Relaxed structures from a DFT study of the gas-phase ligand exchange Cu(Me-amd) + SiH3N(CH3)2 → Cu(N(CH3)2) + SiH3N(C(CH3)(NCH3))(CH3); Me-amd: N,N'-dimethylacetamidinate

They can include metastable forms and fragments. Learned potentials proposed many of the starting structures.

The reactants' complex (6 C, 1 Cu, 18 H, 3 N and 1 Si atoms, singlet), relaxed in ωB97X-D3(BJ):
29
pbc="F F F"
Cu 0.262 -0.101 0.926
C -2.624 -0.697 1.86
H -2.159 -0.783 2.853
H -3.142 -1.657 1.664
H -3.408 0.083 1.939
N -1.606 -0.388 0.884
C -1.913 -0.234 -0.419
C -3.354 -0.394 -0.858
H -3.996 0.323 -0.325
H -3.719 -1.402 -0.604
H -3.482 -0.24 -1.936
N -0.922 0.046 -1.226
C -1.141 0.229 -2.642
H -0.177 0.459 -3.127
H -1.54 -0.671 -3.151
H -1.82 1.072 -2.883
C 2.616 1.415 1.522
H 3.683 1.64 1.338
H 2.013 2.285 1.224
H 2.473 1.248 2.6
N 2.187 0.224 0.765
C 2.985 -0.953 1.153
H 2.849 -1.164 2.225
H 2.655 -1.833 0.583
H 4.062 -0.785 0.961
Si 2.241 0.507 -1
H 1.456 1.712 -1.323
H 1.838 -0.724 -1.702
H 3.682 0.781 -1.303

An intermediate (6 C, 1 Cu, 18 H, 3 N and 1 Si atoms, singlet), relaxed in ωB97X-D3(BJ):
29
pbc="F F F"
Cu -1.514 0.275 0.264
C -1.78 -2.602 -0.295
H -1.595 -3.358 0.49
H -2.815 -2.254 -0.17
H -1.725 -3.112 -1.273
N -0.88 -1.461 -0.201
C 0.422 -1.645 -0.412
C 0.915 -3.032 -0.768
H 0.585 -3.303 -1.784
H 2.005 -3.114 -0.726
H 0.49 -3.775 -0.078
N 1.284 -0.636 -0.325
C 2.677 -0.794 -0.721
H 3.261 -1.38 0.01
H 3.134 0.203 -0.781
H 2.786 -1.263 -1.713
C -1.057 2.593 1.986
H -2.111 2.827 2.22
H -0.461 3.509 2.16
H -0.703 1.82 2.683
N -0.904 2.123 0.612
C -1.307 3.159 -0.335
H -1.14 2.809 -1.363
H -0.714 4.083 -0.188
H -2.373 3.421 -0.216
Si 0.695 1.111 0.207
H 0.522 0.531 1.607
H 0.348 1.359 -1.254
H 1.955 1.908 0.364
